Relaxed structures: F-43m ZnS(100) on P-3m1 Sm2O2S(01-11)

8 cells of ZnS(100) on 4 of Sm2O2S(01-11), with [011] along [2-1-10]; the film is strained by +2.5% and −1.0% in the plane and −0.8% along its normal. The learned potential PET-MAD placed the film on the substrate, for up to three pairs of terminations. DFT then relaxed up to 6 Å on each side of the interface, with the rest of the substrate held and the rest of the film rigid, and the same atoms of each slab alone.

The interface (48 O, 80 S, 48 Sm and 56 Zn atoms), relaxed in r2SCAN+rVV10:
232
Lattice="-7.7838 0 0 0 -15.0358 0 0 0 48" pbc="T T F"
O -3.892 -11.769 6.849
O 0 -11.769 6.849
O -5.838 -4.251 6.849
O -1.946 -4.251 6.849
Sm -5.839 -12.739 7.39
Sm -1.947 -12.739 7.39
S -5.836 -7.595 7.39
S -1.944 -7.595 7.39
Sm -3.893 -5.221 7.39
Sm -0.001 -5.221 7.39
S -7.782 -0.077 7.39
S -3.89 -0.077 7.39
Sm -3.893 -9.753 7.78
Sm -0.001 -9.753 7.78
Sm -5.839 -2.235 7.78
Sm -1.947 -2.235 7.78
O -5.838 -10.717 8.456
O -1.946 -10.717 8.456
O -3.892 -3.199 8.456
O 0 -3.199 8.456
O -5.836 -13.307 9.547
O -1.944 -13.307 9.547
O -7.782 -5.789 9.547
O -3.89 -5.789 9.547
Sm -3.892 -14.325 10.196
Sm 0 -14.325 10.196
Sm -5.838 -6.808 10.196
Sm -1.946 -6.808 10.196
S -3.893 -9.026 10.428
S -0.002 -9.026 10.428
S -5.839 -1.508 10.428
S -1.947 -1.508 10.428
Sm -5.836 -11.252 10.596
Sm -1.944 -11.252 10.596
Sm -7.782 -3.734 10.596
Sm -3.89 -3.734 10.596
O -7.782 -12.244 11.251
O -3.89 -12.244 11.251
O -5.836 -4.726 11.251
O -1.944 -4.726 11.251
O -3.892 -14.785 12.401
O 0 -14.785 12.401
O -5.838 -7.267 12.401
O -1.946 -7.267 12.401
Sm -3.892 -8.31 13.135
Sm 0 -8.31 13.135
Sm -5.838 -0.792 13.135
Sm -1.946 -0.792 13.135
S -5.838 -10.503 13.292
S -1.946 -10.503 13.292
S -3.892 -2.985 13.292
S 0 -2.985 13.292
Sm -3.892 -12.695 13.449
Sm 0 -12.695 13.449
Sm -5.838 -5.177 13.449
Sm -1.946 -5.177 13.449
O -5.838 -13.738 14.183
O -1.946 -13.738 14.183
O -3.892 -6.22 14.183
O 0 -6.22 14.183
O -3.892 -8.778 15.414
O 0 -8.778 15.414
O -5.838 -1.26 15.414
O -1.946 -1.26 15.414
Sm -5.838 -9.821 16.148
Sm -1.946 -9.821 16.148
Sm -3.892 -2.303 16.148
Sm 0 -2.303 16.148
S -3.892 -12.014 16.305
S 0 -12.014 16.305
S -5.838 -4.496 16.305
S -1.946 -4.496 16.305
Sm -5.838 -14.206 16.462
Sm -1.946 -14.206 16.462
Sm -3.892 -6.688 16.462
Sm 0 -6.688 16.462
O -5.838 -7.731 17.196
O -1.946 -7.731 17.196
O -3.892 -0.213 17.196
O 0 -0.213 17.196
O -5.803 -10.286 18.411
O -1.91 -10.3 18.413
O -3.927 -2.768 18.411
O -0.036 -2.782 18.413
Sm -7.739 -11.33 19.139
Sm -3.868 -11.345 19.126
Sm -5.862 -3.827 19.127
Sm -1.991 -3.812 19.14
S -5.823 -13.518 19.344
S -1.947 -13.517 19.304
S -7.783 -5.999 19.304
S -3.907 -6 19.344
Sm -5.781 -8.205 19.479
Sm -1.916 -8.186 19.464
Sm -3.949 -0.687 19.478
Sm -0.029 -0.668 19.464
O -3.838 -9.258 20.162
O -7.735 -9.224 20.167
O -5.892 -1.74 20.162
O -1.995 -1.706 20.167
O -7.677 -11.802 21.395
O -3.799 -11.841 21.397
O -5.93 -4.323 21.397
O -2.052 -4.284 21.395
Sm -1.895 -12.917 22.065
Sm -0.05 -5.399 22.064
S -0.067 -15.006 22.268
Sm -5.79 -12.705 22.297
S -1.878 -7.488 22.268
Sm -3.939 -5.186 22.297
S -4.023 -14.99 22.401
Sm -3.62 -9.76 22.4
Sm -7.69 -9.668 22.419
S -5.707 -7.472 22.4
Sm -6.109 -2.242 22.4
Sm -2.039 -2.15 22.419
O -5.652 -10.5 23.044
O -4.077 -2.982 23.044
O -1.705 -10.866 23.137
O -0.24 -3.347 23.137
Zn -5.489 -8.832 24.435
Zn -4.24 -1.314 24.436
Zn -1.182 -11.753 24.819
Zn -0.761 -4.234 24.819
S -3.189 -12.714 25.134
S -6.9 -12.598 25.11
S -6.539 -5.195 25.134
S -2.827 -5.08 25.109
S -3.365 -8.899 25.197
S -6.364 -1.381 25.197
S -2.236 -1.389 25.35
S -7.493 -8.907 25.35
Zn -6.759 -14.504 26.468
Zn -3.229 -10.793 26.53
Zn -2.969 -6.986 26.467
Zn -6.499 -3.275 26.531
Zn -2.791 -14.485 26.577
Zn -6.915 -10.767 26.622
Zn -6.936 -6.967 26.576
Zn -2.812 -3.249 26.622
S -4.804 -14.531 27.828
S -1.172 -10.812 27.835
S -4.923 -7.013 27.828
S -0.771 -3.296 27.836
S -0.862 -14.517 27.876
S -5.029 -10.789 27.94
S -1.082 -7 27.875
S -4.698 -3.271 27.941
Zn -4.865 -12.705 29.241
Zn -0.974 -12.653 29.235
Zn -4.865 -8.857 29.229
Zn -0.986 -8.91 29.199
Zn -4.862 -5.187 29.241
Zn -0.97 -5.137 29.236
Zn -0.958 -1.393 29.199
Zn -4.863 -1.339 29.229
S -6.81 -12.662 30.526
S -2.918 -12.662 30.526
S -6.81 -8.903 30.526
S -2.918 -8.903 30.526
S -6.81 -5.144 30.526
S -2.918 -5.144 30.526
S -6.81 -1.385 30.526
S -2.918 -1.385 30.526
Zn -6.809 -14.542 31.889
Zn -2.918 -14.542 31.889
Zn -6.809 -10.783 31.889
Zn -2.918 -10.783 31.889
Zn -6.809 -7.024 31.889
Zn -2.918 -7.024 31.889
Zn -6.809 -3.265 31.889
Zn -2.918 -3.265 31.889
S -4.864 -14.541 33.189
S -0.972 -14.541 33.189
S -4.864 -10.782 33.189
S -0.972 -10.782 33.189
S -4.864 -7.023 33.189
S -0.972 -7.023 33.189
S -4.864 -3.265 33.189
S -0.972 -3.265 33.189
Zn -4.864 -12.662 34.552
Zn -0.972 -12.662 34.552
Zn -4.864 -8.904 34.552
Zn -0.972 -8.904 34.552
Zn -4.864 -5.144 34.552
Zn -0.972 -5.144 34.552
Zn -4.864 -1.385 34.552
Zn -0.972 -1.385 34.552
S -6.81 -12.662 35.852
S -2.918 -12.662 35.852
S -6.81 -8.903 35.852
S -2.918 -8.903 35.852
S -6.81 -5.144 35.852
S -2.918 -5.144 35.852
S -6.81 -1.385 35.852
S -2.918 -1.385 35.852
Zn -6.807 -14.541 37.194
Zn -2.915 -14.541 37.216
Zn -6.807 -10.782 37.216
Zn -2.915 -10.782 37.194
Zn -6.807 -7.023 37.194
Zn -2.915 -7.023 37.216
Zn -6.807 -3.264 37.216
Zn -2.915 -3.264 37.194
S -4.881 -14.54 38.511
S -0.951 -14.541 38.511
S -4.843 -10.783 38.511
S -0.989 -10.781 38.511
S -4.881 -7.022 38.511
S -0.951 -7.024 38.511
S -4.843 -3.265 38.511
S -0.989 -3.263 38.511
Zn -4.862 -12.663 39.883
Zn -0.97 -12.661 39.881
Zn -4.862 -8.902 39.881
Zn -0.97 -8.904 39.883
Zn -4.862 -5.145 39.883
Zn -0.97 -5.143 39.881
Zn -4.862 -1.384 39.881
Zn -0.97 -1.386 39.883
S -2.916 -12.884 41.231
S -6.809 -12.438 41.231
S -6.808 -9.125 41.231
S -2.917 -8.679 41.231
S -2.916 -5.366 41.231
S -6.809 -4.92 41.231
S -6.808 -1.607 41.231
S -2.917 -1.161 41.231
Zn -6.811 -14.54 41.439
Zn -2.919 -10.781 41.439
Zn -6.811 -7.022 41.439
Zn -2.919 -3.263 41.439

The strained slab of F-43m ZnS(100) alone (56 S and 56 Zn atoms), relaxed in r2SCAN+rVV10:
112
Lattice="-7.7838 0 0 0 -15.0358 0 0 0 30.24" pbc="T T F"
Zn -0.974 -12.652 6.892
Zn -4.865 -8.892 6.89
Zn -0.972 -5.135 6.891
Zn -4.866 -1.376 6.891
S -6.638 -12.651 7.059
S -3.094 -12.65 7.064
S -6.984 -8.893 7.062
S -2.744 -8.892 7.057
S -6.636 -5.134 7.058
S -3.091 -5.133 7.063
S -6.985 -1.374 7.063
S -2.745 -1.375 7.058
Zn -6.809 -14.529 8.462
Zn -2.916 -14.532 8.461
Zn -6.809 -10.773 8.462
Zn -2.918 -10.769 8.462
Zn -6.809 -7.012 8.461
Zn -2.916 -7.014 8.462
Zn -6.808 -3.255 8.462
Zn -2.917 -3.253 8.462
S -4.862 -14.544 9.777
S -0.971 -14.518 9.779
S -4.864 -10.761 9.78
S -0.972 -10.786 9.78
S -4.863 -7.026 9.778
S -0.971 -7 9.779
S -0.971 -3.267 9.779
S -4.862 -3.242 9.779
Zn -4.86 -12.654 11.131
Zn -0.969 -8.893 11.131
Zn -4.86 -5.135 11.131
Zn -4.86 -1.374 11.15
Zn -0.968 -1.375 11.131
Zn -0.968 -12.652 11.151
Zn -4.86 -8.893 11.15
Zn -0.968 -5.133 11.151
S -6.806 -12.653 12.437
S -2.915 -12.653 12.437
S -6.806 -8.894 12.437
S -2.915 -8.894 12.437
S -6.806 -5.135 12.437
S -2.915 -5.135 12.437
S -6.806 -1.376 12.437
S -2.915 -1.376 12.437
Zn -6.806 -14.533 13.8
Zn -2.914 -14.533 13.8
Zn -6.806 -10.774 13.8
Zn -2.914 -10.774 13.8
Zn -6.806 -7.015 13.8
Zn -2.914 -7.015 13.8
Zn -6.806 -3.256 13.8
Zn -2.914 -3.256 13.8
S -4.861 -14.533 15.099
S -0.969 -14.533 15.099
S -4.861 -10.774 15.099
S -0.969 -10.774 15.099
S -4.861 -7.015 15.099
S -0.969 -7.015 15.099
S -4.861 -3.256 15.099
S -0.969 -3.256 15.099
Zn -4.86 -12.654 16.462
Zn -0.968 -12.654 16.462
Zn -4.86 -8.895 16.462
Zn -0.968 -8.895 16.462
Zn -4.86 -5.136 16.462
Zn -0.968 -5.136 16.462
Zn -4.86 -1.377 16.462
Zn -0.968 -1.377 16.462
S -6.806 -12.653 17.762
S -2.915 -12.653 17.762
S -6.806 -8.894 17.762
S -2.915 -8.894 17.762
S -6.806 -5.135 17.762
S -2.915 -5.135 17.762
S -6.806 -1.376 17.762
S -2.915 -1.376 17.762
Zn -6.804 -14.533 19.104
Zn -2.912 -14.532 19.127
Zn -6.804 -10.774 19.127
Zn -2.912 -10.774 19.104
Zn -6.804 -7.015 19.104
Zn -2.912 -7.015 19.127
Zn -6.804 -3.256 19.127
Zn -2.912 -3.256 19.104
S -4.877 -14.531 20.421
S -0.948 -14.533 20.422
S -4.84 -10.774 20.422
S -0.985 -10.772 20.421
S -4.877 -7.013 20.421
S -0.948 -7.015 20.422
S -4.84 -3.256 20.422
S -0.985 -3.255 20.421
Zn -4.859 -12.654 21.793
Zn -0.967 -12.652 21.792
Zn -4.859 -8.893 21.792
Zn -0.967 -8.895 21.793
Zn -4.859 -5.136 21.793
Zn -0.967 -5.134 21.792
Zn -4.859 -1.375 21.792
Zn -0.967 -1.377 21.793
S -2.913 -12.875 23.142
S -6.806 -12.429 23.141
S -6.804 -9.116 23.142
S -2.914 -8.67 23.141
S -2.913 -5.357 23.142
S -6.806 -4.911 23.141
S -6.804 -1.598 23.142
S -2.914 -1.152 23.141
Zn -6.808 -14.531 23.35
Zn -2.916 -10.772 23.35
Zn -6.808 -7.013 23.35
Zn -2.916 -3.254 23.35

The interface (48 O, 80 S, 48 Sm and 56 Zn atoms), relaxed in r2SCAN+rVV10:
232
Lattice="-7.7838 0 0 0 -15.0358 0 0 0 50.4" pbc="T T F"
O -3.892 -11.769 6.692
O 0 -11.769 6.692
O -5.838 -4.251 6.692
O -1.946 -4.251 6.692
Sm -5.839 -12.739 7.233
Sm -1.947 -12.739 7.233
S -5.836 -7.595 7.233
S -1.944 -7.595 7.233
Sm -3.893 -5.221 7.233
Sm -0.001 -5.221 7.233
S -7.782 -0.077 7.233
S -3.89 -0.077 7.233
Sm -3.893 -9.753 7.624
Sm -0.001 -9.753 7.624
Sm -5.839 -2.235 7.624
Sm -1.947 -2.235 7.624
O -5.838 -10.717 8.299
O -1.946 -10.717 8.299
O -3.892 -3.199 8.299
O 0 -3.199 8.299
O -5.836 -13.307 9.39
O -1.944 -13.307 9.39
O -7.782 -5.789 9.39
O -3.89 -5.789 9.39
Sm -3.892 -14.325 10.04
Sm 0 -14.325 10.04
Sm -5.838 -6.808 10.04
Sm -1.946 -6.808 10.04
S -3.893 -9.026 10.271
S -0.002 -9.026 10.271
S -5.839 -1.508 10.271
S -1.947 -1.508 10.271
Sm -5.836 -11.252 10.439
Sm -1.944 -11.252 10.439
Sm -7.782 -3.734 10.439
Sm -3.89 -3.734 10.439
O -7.782 -12.244 11.094
O -3.89 -12.244 11.094
O -5.836 -4.726 11.094
O -1.944 -4.726 11.094
O -3.892 -14.785 12.244
O 0 -14.785 12.244
O -5.838 -7.267 12.244
O -1.946 -7.267 12.244
Sm -3.892 -8.31 12.978
Sm 0 -8.31 12.978
Sm -5.838 -0.792 12.978
Sm -1.946 -0.792 12.978
S -5.838 -10.503 13.135
S -1.946 -10.503 13.135
S -3.892 -2.985 13.135
S 0 -2.985 13.135
Sm -3.892 -12.695 13.292
Sm 0 -12.695 13.292
Sm -5.838 -5.177 13.292
Sm -1.946 -5.177 13.292
O -5.838 -13.738 14.026
O -1.946 -13.738 14.026
O -3.892 -6.22 14.026
O 0 -6.22 14.026
O -3.892 -8.778 15.257
O 0 -8.778 15.257
O -5.838 -1.26 15.257
O -1.946 -1.26 15.257
Sm -5.838 -9.821 15.991
Sm -1.946 -9.821 15.991
Sm -3.892 -2.303 15.991
Sm 0 -2.303 15.991
S -3.892 -12.014 16.148
S 0 -12.014 16.148
S -5.838 -4.496 16.148
S -1.946 -4.496 16.148
Sm -5.838 -14.206 16.305
Sm -1.946 -14.206 16.305
Sm -3.892 -6.688 16.305
Sm 0 -6.688 16.305
O -5.838 -7.731 17.039
O -1.946 -7.731 17.039
O -3.892 -0.213 17.039
O 0 -0.213 17.039
O -5.839 -10.277 18.259
O -1.948 -10.281 18.259
O -7.782 -2.764 18.258
O -3.892 -2.76 18.259
Sm -7.779 -11.32 18.973
Sm -3.9 -11.327 18.958
Sm -5.832 -3.81 18.957
Sm -1.951 -3.803 18.973
S -5.836 -13.527 19.15
S -1.947 -13.517 19.135
S 0 -6 19.137
S -3.895 -6.01 19.15
Sm -5.838 -8.2 19.345
Sm -1.95 -8.198 19.336
Sm -7.781 -0.68 19.335
Sm -3.893 -0.682 19.344
O -5.84 -1.738 20.05
O -1.941 -1.725 20.047
O -3.891 -9.256 20.052
O -0.006 -9.244 20.05
O -7.76 -11.838 21.195
O -3.92 -11.841 21.182
O -5.814 -4.324 21.181
O -1.97 -4.321 21.195
Sm -1.955 -12.862 21.878
Sm -7.776 -5.34 21.883
Sm -5.832 -12.827 21.972
Sm -3.902 -5.308 21.971
S -7.767 -14.977 22.216
S -5.848 -7.526 22.236
S -1.965 -7.456 22.215
S -3.884 -0.005 22.234
Sm -3.884 -9.788 22.28
Sm -0.001 -9.778 22.309
Sm -5.847 -2.269 22.276
Sm -1.949 -2.259 22.306
O -1.958 -10.864 22.858
O -7.774 -3.339 22.858
O -3.896 -3.24 22.947
O -5.836 -10.756 22.955
S -4.615 -12.973 24.819
S -5.206 -5.43 24.806
S -1.35 -9.018 24.962
S -0.672 -1.498 24.971
Zn -5.011 -11.419 26.304
Zn -4.848 -3.894 26.32
Zn -4.963 -14.387 26.431
Zn -4.898 -6.859 26.416
Zn -1.12 -10.539 26.499
Zn -0.969 -7.591 26.542
Zn -0.95 -3.019 26.501
Zn -1.109 -0.074 26.54
S -6.897 -10.989 27.61
S -2.952 -3.468 27.613
S -6.866 -14.707 27.697
S -3.025 -14.745 27.723
S -3.079 -10.989 27.668
S -6.827 -7.223 27.717
S -2.994 -7.19 27.69
S -6.775 -3.472 27.676
Zn -6.857 -9.129 29.044
Zn -3.028 -9.105 29.029
Zn -6.824 -1.587 29.033
Zn -6.887 -12.832 29.053
Zn -2.987 -12.835 29.059
Zn -6.863 -5.321 29.063
Zn -2.963 -5.318 29.05
Zn -2.991 -1.612 29.051
S -1.042 -12.851 30.344
S -1.049 -9.102 30.321
S -1.026 -5.334 30.344
S -1.017 -1.585 30.325
S -4.94 -12.851 30.354
S -4.939 -9.101 30.355
S -4.909 -5.333 30.354
S -4.912 -1.583 30.357
Zn -4.925 -14.735 31.707
Zn -1.034 -14.735 31.707
Zn -4.925 -10.976 31.707
Zn -1.034 -10.976 31.707
Zn -4.925 -7.217 31.707
Zn -1.034 -7.217 31.707
Zn -4.925 -3.458 31.707
Zn -1.034 -3.458 31.707
S -6.872 -14.735 33.007
S -2.98 -14.735 33.007
S -6.872 -10.976 33.007
S -2.98 -10.976 33.007
S -6.872 -7.217 33.007
S -2.98 -7.217 33.007
S -6.872 -3.458 33.007
S -2.98 -3.458 33.007
Zn -6.871 -12.856 34.369
Zn -2.979 -12.856 34.369
Zn -6.871 -9.097 34.369
Zn -2.979 -9.097 34.369
Zn -6.871 -5.338 34.369
Zn -2.979 -5.338 34.369
Zn -6.871 -1.579 34.369
Zn -2.979 -1.579 34.369
S -4.926 -12.855 35.669
S -1.034 -12.855 35.669
S -4.926 -9.096 35.669
S -1.034 -9.096 35.669
S -4.926 -5.337 35.669
S -1.034 -5.337 35.669
S -4.926 -1.578 35.669
S -1.034 -1.578 35.669
Zn -4.925 -14.735 37.032
Zn -1.034 -14.735 37.032
Zn -4.925 -10.976 37.032
Zn -1.034 -10.976 37.032
Zn -4.925 -7.217 37.032
Zn -1.034 -7.217 37.032
Zn -4.925 -3.458 37.032
Zn -1.034 -3.458 37.032
S -6.872 -14.733 38.312
S -2.979 -14.734 38.344
S -6.871 -10.975 38.344
S -2.98 -10.974 38.312
S -6.872 -7.215 38.312
S -2.979 -7.216 38.344
S -6.871 -3.458 38.344
S -2.98 -3.457 38.312
Zn -6.871 -12.884 39.691
Zn -2.979 -12.826 39.687
Zn -6.871 -9.067 39.687
Zn -2.979 -9.125 39.691
Zn -6.871 -5.366 39.691
Zn -2.979 -5.308 39.687
Zn -2.979 -1.607 39.691
Zn -6.871 -1.549 39.687
S -4.924 -12.854 41.002
S -1.035 -12.852 41.001
S -4.927 -9.093 41.001
S -1.032 -9.095 41.002
S -4.924 -5.336 41.002
S -1.035 -5.334 41.001
S -4.927 -1.575 41.001
S -1.032 -1.577 41.002
Zn -4.443 -14.733 42.276
Zn -1.521 -14.731 42.269
Zn -5.413 -10.972 42.269
Zn -0.551 -10.974 42.276
Zn -4.443 -7.215 42.276
Zn -1.521 -7.213 42.269
Zn -5.413 -3.454 42.269
Zn -0.551 -3.456 42.276
S -2.978 -14.738 43.87
S -6.87 -10.979 43.87
S -2.978 -7.22 43.87
S -6.87 -3.461 43.87

The strained slab of F-43m ZnS(100) alone (56 S and 56 Zn atoms), relaxed in r2SCAN+rVV10:
112
Lattice="-7.7838 0 0 0 -15.0358 0 0 0 33.6" pbc="T T F"
S -4.934 -12.853 7.266
S -1.041 -9.095 7.266
S -4.934 -5.336 7.266
S -1.041 -1.576 7.266
Zn -4.933 -14.289 8.892
Zn -4.932 -11.417 8.891
Zn -1.04 -10.53 8.892
Zn -1.04 -7.659 8.891
Zn -4.933 -6.771 8.892
Zn -4.932 -3.9 8.891
Zn -1.04 -3.012 8.892
Zn -1.04 -0.14 8.892
S -6.878 -14.732 10.118
S -2.986 -14.732 10.118
S -6.878 -10.973 10.118
S -2.986 -10.973 10.118
S -6.879 -7.215 10.118
S -2.986 -7.215 10.118
S -6.878 -3.456 10.118
S -2.987 -3.456 10.118
Zn -6.9 -12.853 11.492
Zn -2.962 -12.853 11.492
Zn -6.854 -9.094 11.492
Zn -3.008 -9.094 11.492
Zn -6.9 -5.335 11.492
Zn -2.962 -5.335 11.492
Zn -6.854 -1.576 11.492
Zn -3.008 -1.576 11.492
S -4.931 -12.854 12.781
S -1.039 -12.854 12.798
S -4.931 -9.095 12.798
S -1.039 -9.095 12.781
S -4.931 -5.336 12.781
S -1.039 -5.336 12.798
S -4.931 -1.577 12.798
S -1.039 -1.577 12.781
Zn -4.929 -14.734 14.151
Zn -1.037 -14.734 14.151
Zn -4.929 -10.975 14.151
Zn -1.037 -10.975 14.151
Zn -4.929 -7.216 14.151
Zn -1.037 -7.216 14.151
Zn -4.929 -3.457 14.151
Zn -1.037 -3.457 14.151
S -6.875 -14.733 15.45
S -2.983 -14.733 15.45
S -6.875 -10.974 15.45
S -2.983 -10.974 15.45
S -6.875 -7.215 15.45
S -2.983 -7.215 15.45
S -6.875 -3.456 15.45
S -2.983 -3.456 15.45
Zn -6.875 -12.854 16.813
Zn -2.983 -12.854 16.813
Zn -6.875 -9.095 16.813
Zn -2.983 -9.095 16.813
Zn -6.875 -5.336 16.813
Zn -2.983 -5.336 16.813
Zn -6.875 -1.577 16.813
Zn -2.983 -1.577 16.813
S -4.929 -12.854 18.113
S -1.037 -12.854 18.113
S -4.929 -9.095 18.113
S -1.037 -9.095 18.113
S -4.929 -5.336 18.113
S -1.037 -5.336 18.113
S -4.929 -1.577 18.113
S -1.037 -1.577 18.113
Zn -4.929 -14.734 19.476
Zn -1.037 -14.734 19.476
Zn -4.929 -10.975 19.476
Zn -1.037 -10.975 19.476
Zn -4.929 -7.216 19.476
Zn -1.037 -7.216 19.476
Zn -4.929 -3.457 19.476
Zn -1.037 -3.457 19.476
S -6.875 -14.732 20.756
S -2.983 -14.733 20.788
S -6.875 -10.974 20.788
S -2.983 -10.973 20.756
S -6.875 -7.214 20.756
S -2.983 -7.215 20.788
S -6.875 -3.456 20.788
S -2.983 -3.455 20.756
Zn -6.874 -12.883 22.134
Zn -2.983 -12.824 22.131
Zn -6.875 -9.065 22.131
Zn -2.982 -9.124 22.134
Zn -6.874 -5.365 22.134
Zn -2.983 -5.306 22.131
Zn -2.982 -1.606 22.134
Zn -6.875 -1.547 22.131
S -4.927 -12.853 23.445
S -1.038 -12.851 23.444
S -4.93 -9.091 23.444
S -1.035 -9.094 23.445
S -4.927 -5.335 23.445
S -1.038 -5.333 23.444
S -4.93 -1.574 23.444
S -1.035 -1.576 23.445
Zn -4.446 -14.732 24.72
Zn -1.524 -14.73 24.713
Zn -5.416 -10.97 24.713
Zn -0.554 -10.973 24.72
Zn -4.446 -7.214 24.72
Zn -1.524 -7.212 24.713
Zn -5.416 -3.453 24.713
Zn -0.554 -3.455 24.72
S -2.982 -14.736 26.314
S -6.874 -10.977 26.314
S -2.982 -7.218 26.314
S -6.874 -3.459 26.314
